Relaxed structures from a DFT study of S on As's site at the Ga core of the 30° Shockley partial in GaAs (F-43m)

They can include metastable forms and reference structures, such as a clean host or a free molecule. Learned potentials proposed many of the starting structures, and made any amorphous part.

The defect in the dipole's cell (As287Ga288S, charge +1), relaxed in r2SCAN:
576
Lattice="21.4436 -19.6645 0.9696 20.3312 19.6645 -0.8532 0 0 16.0337" pbc="T T T"
As 12.494 9.408 -0.361
Ga 28.722 10.223 -0.287
As 17.195 6.134 -0.185
As 24.149 6.123 -0.154
Ga 19.516 6.941 -0.153
Ga 26.454 6.937 -0.207
As 19.489 9.394 -0.164
As 26.425 9.388 -0.21
Ga 14.829 10.214 -0.234
Ga 21.806 10.206 -0.159
As 14.858 12.679 -0.207
Ga 24.117 13.477 -0.15
Ga 17.26 3.682 -0.119
Ga 24.214 3.671 -0.1
As 21.807 12.661 -0.123
Ga 17.194 13.48 -0.132
As 24.139 15.931 -0.075
Ga 22.025 0.4 0.044
As 17.261 15.937 -0.044
Ga 19.593 16.775 -0.019
As 12.97 -0.457 0.142
Ga 15.215 0.414 0.053
Ga 26.858 -2.856 0.235
Ga 12.988 -2.918 0.288
As 29.301 -6.924 0.401
As 31.638 -3.557 0.394
Ga 10.73 -6.306 0.47
Ga 31.634 -6.061 0.495
As 10.758 -3.897 0.477
As 8.393 -7.009 0.596
Ga 6.102 -2.901 0.72
Ga 34 -2.845 0.855
As 6.14 -0.427 0.86
Ga 3.904 0.445 0.968
As 41.232 -0.425 1.102
Ga 38.954 0.425 1.162
As 4.222 2.886 1.205
S 34.226 -0.37 1.309
Ga 6.584 3.688 1.268
As 6.638 6.146 1.37
Ga 34.484 3.766 1.504
As 34.527 6.198 1.535
Ga 8.983 6.931 1.557
Ga 11.329 10.252 1.616
As 11.427 2.809 1.683
As 32.202 2.979 1.654
As 13.689 6.132 1.721
Ga 29.905 6.995 1.67
As 29.892 9.433 1.694
As 9.583 -0.623 1.765
Ga 13.743 3.674 1.797
Ga 27.672 3.682 1.847
As 27.619 6.136 1.789
Ga 16.016 6.946 1.804
As 16 9.405 1.783
As 22.961 9.389 1.842
Ga 18.327 10.21 1.838
Ga 25.27 10.201 1.803
As 25.264 12.653 1.835
As 30.074 -0.414 1.934
As 18.432 2.858 1.909
As 25.379 2.856 1.908
Ga 20.744 3.671 1.918
As 20.679 6.123 1.86
Ga 22.99 6.936 1.851
As 18.343 12.667 1.876
Ga 20.663 13.485 1.893
As 23.219 -0.42 2.047
Ga 25.518 0.405 2.006
As 20.713 15.942 1.979
Ga 23.03 16.774 1.959
As 16.278 -0.416 2.113
Ga 11.766 0.395 2.075
Ga 18.575 0.409 2.069
As 18.737 -16.783 2.211
Ga 21.053 -15.951 2.177
As 21.044 -3.685 2.19
Ga 16.409 -2.868 2.217
Ga 23.355 -2.87 2.192
As 21.109 -13.499 2.252
Ga 16.502 -12.666 2.311
Ga 23.43 -12.681 2.262
As 16.503 -10.219 2.335
As 23.452 -10.225 2.29
Ga 18.812 -9.404 2.291
Ga 25.777 -9.412 2.333
As 18.79 -6.953 2.274
As 25.77 -6.955 2.306
Ga 21.102 -6.138 2.257
As 14.117 -3.705 2.307
As 28.052 -3.678 2.284
Ga 30.369 -2.826 2.336
Ga 14.156 -6.159 2.352
Ga 28.095 -6.135 2.379
Ga 9.558 -3.011 2.409
Ga 32.167 0.675 2.446
As 30.45 -10.255 2.484
Ga 11.876 -9.442 2.467
As 11.862 -7 2.496
As 32.791 -6.931 2.536
Ga 7.235 -6.202 2.615
Ga 35.127 -6.142 2.744
As 7.252 -3.757 2.67
Ga 7.494 0.415 2.747
As 35.192 -3.662 2.848
Ga 37.558 -2.891 2.932
As 2.834 -0.425 2.977
Ga 0.553 0.424 3.039
As 37.778 -0.435 3.127
Ga 35.526 0.414 3.305
As 7.797 2.828 3.261
As 35.611 2.882 3.46
Ga 10.171 3.587 3.609
As 10.164 6.073 3.594
Ga 33.377 6.99 3.563
As 12.493 9.409 3.649
Ga 31.081 3.834 3.678
As 31.052 6.249 3.672
Ga 12.493 6.931 3.699
Ga 28.736 10.222 3.718
As 14.926 2.854 3.845
As 28.839 2.861 3.836
As 17.188 6.127 3.825
Ga 26.461 6.949 3.799
As 19.49 9.394 3.844
As 26.431 9.399 3.797
Ga 14.823 10.228 3.77
As 14.842 12.698 3.798
As 21.916 2.854 3.932
Ga 17.252 3.672 3.893
Ga 24.216 3.672 3.906
As 24.157 6.125 3.853
Ga 19.511 6.938 3.857
Ga 21.807 10.209 3.85
As 21.818 12.667 3.885
Ga 17.179 13.489 3.878
Ga 24.132 13.487 3.857
As 24.183 15.946 3.931
As 26.64 -0.421 4.047
Ga 22.061 0.403 4.041
Ga 28.926 0.384 3.964
As 17.234 15.947 3.974
Ga 19.564 16.776 3.993
As 19.767 -0.417 4.063
Ga 15.057 0.41 4.087
As 22.187 -16.78 4.175
Ga 17.591 -15.957 4.232
Ga 24.517 -15.95 4.186
As 17.578 -3.69 4.217
As 24.532 -3.691 4.219
Ga 19.879 -2.869 4.185
As 12.732 -0.436 4.198
As 17.64 -13.501 4.3
As 24.585 -13.496 4.27
Ga 19.953 -12.68 4.265
Ga 26.918 -12.684 4.333
As 19.966 -10.225 4.292
Ga 22.284 -9.409 4.29
As 15.328 -6.965 4.341
As 22.267 -6.955 4.271
Ga 17.632 -6.142 4.28
Ga 24.588 -6.144 4.295
Ga 12.941 -2.885 4.3
Ga 26.849 -2.866 4.253
As 13.05 -10.242 4.438
As 26.951 -10.223 4.352
Ga 15.35 -9.412 4.352
As 29.296 -6.935 4.41
As 31.655 -3.591 4.407
Ga 29.285 -9.409 4.461
Ga 10.672 -6.143 4.488
Ga 31.626 -6.076 4.506
As 10.638 -3.664 4.501
As 8.385 -6.995 4.604
Ga 6.171 -2.902 4.723
As 6.415 -0.438 4.818
Ga 34.026 -2.86 4.866
Ga 4.09 0.418 4.94
Ga 32.264 0.644 4.929
As 41.141 -0.422 5.123
Ga 38.856 0.424 5.204
As 4.249 2.874 5.204
As 34.381 -0.446 5.287
Ga 6.598 3.677 5.262
As 6.647 6.139 5.366
Ga 34.505 3.76 5.501
As 34.536 6.196 5.546
As 32.224 2.98 5.638
Ga 8.987 6.929 5.559
Ga 11.327 10.252 5.626
As 11.385 2.786 5.714
As 13.676 6.115 5.734
Ga 29.903 6.998 5.705
As 29.891 9.435 5.711
Ga 13.723 3.651 5.815
Ga 27.667 3.684 5.826
As 27.616 6.138 5.796
Ga 16.007 6.94 5.81
As 15.994 9.402 5.786
As 22.96 9.387 5.849
Ga 18.323 10.209 5.843
Ga 25.268 10.197 5.813
As 25.258 12.646 5.849
As 30.235 -0.36 5.945
As 18.437 2.858 5.915
As 25.374 2.855 5.915
Ga 20.747 3.671 5.925
As 20.68 6.123 5.867
Ga 22.992 6.935 5.856
As 18.341 12.667 5.877
Ga 20.662 13.487 5.895
Ga 18.593 0.409 6.04
Ga 25.489 0.403 6.04
As 20.716 15.944 5.974
Ga 23.033 16.782 5.951
As 16.302 -0.421 6.06
As 23.198 -0.422 6.071
As 18.715 -16.782 6.225
Ga 21.036 -15.951 6.189
As 21.041 -3.686 6.204
Ga 16.411 -2.873 6.21
Ga 23.351 -2.872 6.203
As 21.102 -13.498 6.262
Ga 16.506 -12.663 6.321
Ga 23.424 -12.675 6.272
As 16.505 -10.216 6.348
As 23.451 -10.22 6.298
Ga 18.814 -9.403 6.303
Ga 25.778 -9.407 6.344
As 18.789 -6.952 6.288
As 25.775 -6.948 6.315
Ga 14.162 -6.163 6.346
Ga 21.1 -6.138 6.269
As 14.12 -3.71 6.285
As 28.073 -3.661 6.29
Ga 30.397 -2.793 6.328
Ga 11.626 0.384 6.272
Ga 11.876 -9.445 6.442
As 11.866 -7.005 6.437
Ga 28.103 -6.123 6.386
As 30.45 -10.259 6.491
As 32.788 -6.935 6.549
Ga 7.229 -6.215 6.633
Ga 9.524 -3.01 6.626
As 7.226 -3.775 6.716
Ga 35.127 -6.151 6.777
As 35.175 -3.69 6.884
As 2.863 -0.415 6.913
Ga 7.35 0.434 6.948
Ga 37.527 -2.88 6.96
Ga 0.573 0.424 6.992
As 37.711 -0.42 7.207
As 9.516 -0.616 7.255
As 7.758 2.853 7.289
Ga 35.429 0.451 7.357
As 35.602 2.905 7.489
Ga 10.148 3.604 7.632
As 10.154 6.083 7.606
Ga 33.371 6.996 7.572
Ga 31.077 3.731 7.681
As 31.07 6.18 7.676
Ga 12.488 6.933 7.708
As 12.493 9.407 7.657
Ga 28.723 10.221 7.727
As 28.809 2.886 7.838
As 17.193 6.137 7.831
Ga 26.455 6.937 7.809
As 26.426 9.387 7.806
Ga 14.828 10.215 7.783
As 14.854 12.677 7.811
Ga 28.996 0.444 7.914
As 14.947 2.853 7.851
As 21.912 2.851 7.942
Ga 17.259 3.684 7.897
Ga 24.215 3.67 7.916
As 24.15 6.122 7.862
Ga 19.515 6.942 7.864
As 19.487 9.396 7.851
Ga 21.804 10.207 7.858
As 21.805 12.662 7.893
Ga 17.187 13.486 7.884
Ga 24.115 13.477 7.866
As 24.137 15.932 7.941
As 26.7 -0.411 8.03
As 17.252 15.943 7.972
Ga 19.583 16.778 7.998
As 19.725 -0.415 8.079
Ga 15.214 0.414 8.069
Ga 22.027 0.4 8.057
As 22.191 -16.782 8.174
Ga 24.522 -15.954 8.183
As 17.562 -3.685 8.228
As 24.54 -3.685 8.226
Ga 19.866 -2.866 8.194
As 12.969 -0.457 8.159
Ga 17.581 -15.951 8.252
As 17.64 -13.497 8.313
As 24.588 -13.499 8.269
Ga 19.952 -12.678 8.277
Ga 26.922 -12.695 8.335
As 19.97 -10.224 8.302
Ga 22.286 -9.407 8.3
As 22.272 -6.953 8.279
Ga 17.62 -6.139 8.29
Ga 24.592 -6.139 8.302
Ga 12.988 -2.919 8.305
Ga 26.857 -2.858 8.254
As 13.029 -10.221 8.448
As 26.951 -10.231 8.358
Ga 15.338 -9.41 8.362
As 15.313 -6.959 8.353
As 29.293 -6.938 8.419
As 31.642 -3.588 8.415
Ga 29.283 -9.413 8.468
Ga 10.731 -6.307 8.488
Ga 31.62 -6.072 8.514
As 10.758 -3.898 8.494
As 8.393 -7.01 8.611
Ga 6.101 -2.901 8.737
Ga 33.995 -2.809 8.882
As 6.137 -0.427 8.876
Ga 3.898 0.444 8.983
As 41.221 -0.423 9.12
Ga 38.936 0.418 9.185
As 4.219 2.885 9.222
As 34.166 -0.368 9.311
Ga 6.581 3.687 9.285
As 6.636 6.145 9.387
Ga 34.484 3.751 9.529
As 34.528 6.19 9.556
Ga 8.982 6.929 9.574
Ga 11.327 10.252 9.634
As 11.427 2.809 9.7
As 32.188 2.994 9.692
As 13.688 6.132 9.738
Ga 29.906 6.998 9.687
As 29.892 9.435 9.71
As 9.582 -0.623 9.781
Ga 13.743 3.675 9.814
As 27.62 6.136 9.805
Ga 16.016 6.947 9.822
As 15.999 9.405 9.801
Ga 25.27 10.201 9.819
As 18.432 2.858 9.925
As 25.378 2.856 9.924
Ga 20.744 3.671 9.934
Ga 27.672 3.682 9.864
As 20.679 6.124 9.876
Ga 22.991 6.936 9.867
As 22.961 9.389 9.857
Ga 18.326 10.212 9.854
As 18.341 12.669 9.89
As 25.263 12.652 9.851
Ga 20.661 13.487 9.909
As 30.043 -0.407 9.968
Ga 25.515 0.404 10.02
As 20.711 15.943 9.993
Ga 23.028 16.775 9.975
As 16.279 -0.415 10.13
As 23.217 -0.42 10.062
Ga 11.765 0.395 10.092
Ga 18.577 0.409 10.084
As 18.73 -16.785 10.229
Ga 21.043 -15.954 10.195
As 21.043 -3.685 10.207
Ga 16.41 -2.868 10.233
Ga 23.354 -2.87 10.208
As 21.107 -13.5 10.269
Ga 16.499 -12.666 10.331
Ga 23.428 -12.683 10.279
As 23.45 -10.227 10.307
Ga 18.812 -9.404 10.308
Ga 25.775 -9.414 10.35
As 18.79 -6.952 10.291
As 25.767 -6.957 10.323
Ga 21.102 -6.137 10.274
As 14.118 -3.705 10.324
As 28.049 -3.68 10.301
Ga 30.365 -2.819 10.334
As 16.503 -10.218 10.353
Ga 14.157 -6.159 10.37
Ga 28.091 -6.136 10.395
Ga 9.557 -3.011 10.425
Ga 32.168 0.655 10.393
As 30.449 -10.258 10.501
Ga 11.877 -9.443 10.486
As 11.863 -7.001 10.514
As 32.792 -6.935 10.553
Ga 7.235 -6.203 10.631
As 7.251 -3.758 10.686
Ga 35.132 -6.152 10.773
Ga 7.493 0.414 10.763
As 35.191 -3.692 10.861
Ga 37.547 -2.891 10.954
As 2.831 -0.424 10.995
Ga 0.548 0.423 11.056
As 37.784 -0.438 11.17
Ga 35.508 0.373 11.286
As 7.796 2.828 11.277
As 35.615 2.858 11.483
Ga 10.171 3.587 11.626
As 10.164 6.073 11.611
Ga 33.379 6.985 11.582
Ga 31.075 3.853 11.699
As 31.049 6.264 11.695
Ga 12.492 6.931 11.716
As 12.494 9.408 11.666
Ga 28.736 10.222 11.735
As 17.189 6.127 11.841
Ga 26.462 6.949 11.815
As 26.431 9.399 11.813
Ga 14.825 10.222 11.794
As 14.847 12.689 11.823
As 14.927 2.854 11.861
As 21.916 2.854 11.949
As 28.836 2.865 11.854
Ga 17.253 3.672 11.91
Ga 24.216 3.672 11.923
As 24.158 6.125 11.869
Ga 19.512 6.938 11.873
As 19.49 9.393 11.859
Ga 21.808 10.209 11.866
As 21.818 12.666 11.9
Ga 17.183 13.484 11.898
Ga 24.132 13.486 11.873
As 24.183 15.946 11.946
Ga 28.9 0.387 11.984
As 17.241 15.941 11.986
Ga 19.569 16.775 12.012
As 19.767 -0.417 12.08
As 26.621 -0.422 12.069
Ga 15.057 0.41 12.103
Ga 22.061 0.403 12.058
As 22.183 -16.781 12.192
Ga 24.514 -15.951 12.203
As 17.578 -3.69 12.235
As 24.529 -3.692 12.237
Ga 19.879 -2.868 12.202
As 12.733 -0.436 12.215
Ga 17.578 -15.959 12.25
As 17.64 -13.503 12.317
As 24.584 -13.496 12.287
Ga 19.952 -12.681 12.282
Ga 26.917 -12.684 12.35
As 19.966 -10.226 12.31
Ga 22.283 -9.41 12.307
As 22.266 -6.956 12.288
Ga 17.632 -6.142 12.297
Ga 24.586 -6.145 12.312
Ga 12.941 -2.885 12.317
Ga 26.844 -2.865 12.267
As 26.95 -10.223 12.369
Ga 15.35 -9.412 12.369
As 15.329 -6.964 12.358
As 29.297 -6.934 12.425
As 31.654 -3.585 12.414
As 13.051 -10.244 12.458
Ga 29.284 -9.408 12.477
Ga 10.672 -6.143 12.504
Ga 31.625 -6.069 12.515
As 10.638 -3.663 12.517
As 8.384 -6.995 12.62
Ga 6.171 -2.903 12.738
As 6.416 -0.439 12.834
Ga 34.027 -2.85 12.864
Ga 32.236 0.659 12.878
Ga 4.091 0.418 12.955
As 41.15 -0.424 13.151
Ga 38.865 0.42 13.216
As 4.25 2.875 13.22
As 34.346 -0.436 13.323
Ga 6.599 3.678 13.278
As 6.648 6.14 13.383
Ga 34.504 3.744 13.506
As 32.219 2.98 13.648
As 34.538 6.185 13.567
Ga 8.988 6.931 13.576
Ga 11.329 10.256 13.643
As 11.385 2.786 13.731
Ga 29.9 7.004 13.726
As 29.89 9.44 13.732
Ga 13.723 3.65 13.832
Ga 27.664 3.687 13.84
As 13.677 6.114 13.751
As 27.615 6.14 13.814
Ga 16.009 6.936 13.83
As 15.997 9.397 13.807
Ga 25.269 10.197 13.83
As 18.437 2.858 13.932
As 25.372 2.856 13.934
Ga 20.748 3.671 13.942
As 20.681 6.123 13.884
Ga 22.992 6.935 13.873
As 22.96 9.387 13.866
Ga 18.326 10.205 13.861
As 25.258 12.646 13.866
As 18.346 12.662 13.894
Ga 20.666 13.484 13.913
As 30.228 -0.344 13.954
As 20.721 15.941 13.991
Ga 23.038 16.781 13.968
As 16.303 -0.421 14.077
As 23.194 -0.423 14.092
Ga 18.594 0.408 14.057
Ga 25.482 0.404 14.062
As 18.714 -16.786 14.24
Ga 21.035 -15.952 14.207
As 21.04 -3.687 14.222
Ga 16.411 -2.873 14.227
Ga 23.35 -2.872 14.221
As 21.102 -13.499 14.279
Ga 16.505 -12.666 14.336
Ga 23.424 -12.675 14.289
As 23.451 -10.22 14.315
Ga 18.813 -9.404 14.32
As 18.788 -6.953 14.305
As 25.777 -6.947 14.332
Ga 21.099 -6.139 14.287
As 14.12 -3.71 14.302
As 28.072 -3.658 14.305
Ga 30.388 -2.771 14.319
Ga 11.626 0.384 14.289
As 16.504 -10.218 14.366
Ga 25.778 -9.406 14.361
Ga 14.162 -6.162 14.363
Ga 28.104 -6.12 14.4
As 30.452 -10.256 14.507
Ga 11.876 -9.444 14.458
As 11.865 -7.004 14.454
As 32.791 -6.927 14.562
Ga 9.524 -3.01 14.642
Ga 7.229 -6.215 14.65
As 7.226 -3.775 14.732
Ga 35.129 -6.149 14.797
As 35.188 -3.672 14.885
As 2.872 -0.416 14.932
Ga 37.548 -2.89 14.974
Ga 0.585 0.425 15.01
Ga 7.351 0.435 14.964
As 37.724 -0.433 15.235
As 9.516 -0.616 15.272
Ga 35.442 0.428 15.346
As 7.759 2.854 15.306
As 35.588 2.882 15.516
Ga 10.149 3.604 15.648
As 10.155 6.084 15.622
Ga 33.369 6.997 15.581
Ga 31.075 3.727 15.68
As 31.07 6.178 15.695
Ga 12.489 6.933 15.725
Ga 28.996 0.447 15.921
As 14.948 2.853 15.868
As 28.807 2.888 15.854
As 21.911 2.851 15.96
As 19.724 -0.416 16.098
As 26.702 -0.409 16.051
As 22.196 -16.781 16.19
Ga 24.527 -15.952 16.2
As 17.561 -3.686 16.245
As 24.541 -3.684 16.243
Ga 19.866 -2.867 16.212
Ga 17.578 -15.967 16.268
As 17.635 -13.509 16.327
As 24.591 -13.496 16.286
Ga 19.949 -12.685 16.292
As 19.968 -10.228 16.319
Ga 22.285 -9.409 16.317
As 22.272 -6.954 16.296
Ga 17.62 -6.139 16.307
Ga 24.592 -6.139 16.319
Ga 26.926 -12.691 16.351
As 26.956 -10.225 16.375
Ga 15.338 -9.411 16.377
As 15.313 -6.96 16.369
As 13.028 -10.221 16.463
Ga 29.29 -9.405 16.484
